Computed properties of Ag2Zn2AlGaTe6 (P1)

This crystal was built from AgZnGaTe3 (Cm; itself a constructed crystal) by replacing 50% of the Ga by Al in an ordered pattern.

Method
We optimised the atoms and lattice with plane-wave HSE06 in our DFT code. We then ran the hybrid DD-RSH-CAM+SOC (our DFT code) on the result. For comparison we relaxed it with r2SCAN (our DFT code).

Computing times, on virtual CPUs of a shared AMD EPYC server
Method | k-points | One run
HSE06 (our DFT code) | 2×2×2 | 1.8 min on 1 CPU
r2SCAN (our DFT code) | 4×4×3 | 2.8 min on 1 CPU
TASK (VASP) | 4×4×3 | not given
r2SCAN+D4 (our DFT code) | 4×4×3 | 69 s on 1 CPU
DD-RSH-CAM+SOC (our DFT code) | 2×2×2 | 3.1 min on 4 CPUs
One run is the wall time to compute the 12-atom cell from scratch, at fixed geometry with those k-points, plus any analysis of its bands, orbitals and charges, which differs between methods. One run of DD-RSH-CAM+SOC (our DFT code) leaves out the run for its permittivity. Semilocal runs correct the energies, forces and stresses of HSE06 (our DFT code) for a coarse k-mesh, and a single run's time leaves them out.

DD-RSH-CAM is a range-separated dielectric-dependent hybrid on PBE, with full exact exchange at short range and a share 1/ε∞ at long range. Its range is here the published mean, and isn't fitted. By the cell's electronic permittivity in r2SCAN, 1/ε∞ is 11.7%. The HSE06 k-mesh is coarse, which can put its gap about 0.05 eV off.

Properties
Property | HSE06 | r2SCAN | DD-RSH-CAM+SOC
Band gap (eV) | 1.13 | 0.68 | 1.24
Formation energy (eV/atom) | −0.490 | −0.431 | n/a
Volume per atom (Å³) | 30.29 | 30.03 | n/a
Bulk modulus (GPa) | 45 | 47 | n/a
Harmonic-mean electron mass (m_e) | n/a | 0.118 | n/a

In HSE06 the gap is nearly direct. The machine-learned potential PET-OMAD-S+D3(BJ) disagrees on the formation energy, giving −0.191 eV/atom. Local-orbital PBEsol in the program PySCF disagrees on the band gap, giving 0.15 eV.

Stability
At 0 K, PBEsol in our DFT code finds no imaginary vibration at the zone centre.

Structure
Triclinic, P1 (No. 1), with a = 7.624 Å, b = 7.626 Å, c = 7.685 Å, α = 100.4°, β = 100.3°, γ = 119.5°
Zn (0.167, 0.833, 0.501), (0.666, 0.333, 0.000)
Al (0.341, 0.672, 0.994)
Ga (0.844, 0.174, 0.492)
Ag (0.001, 0.001, 0.998), (0.501, 0.502, 0.499)
Te (0.460, 0.805, 0.368), (0.960, 0.305, 0.868), (0.118, 0.114, 0.384), (0.615, 0.614, 0.885), (0.803, 0.456, 0.371), (0.303, 0.955, 0.871)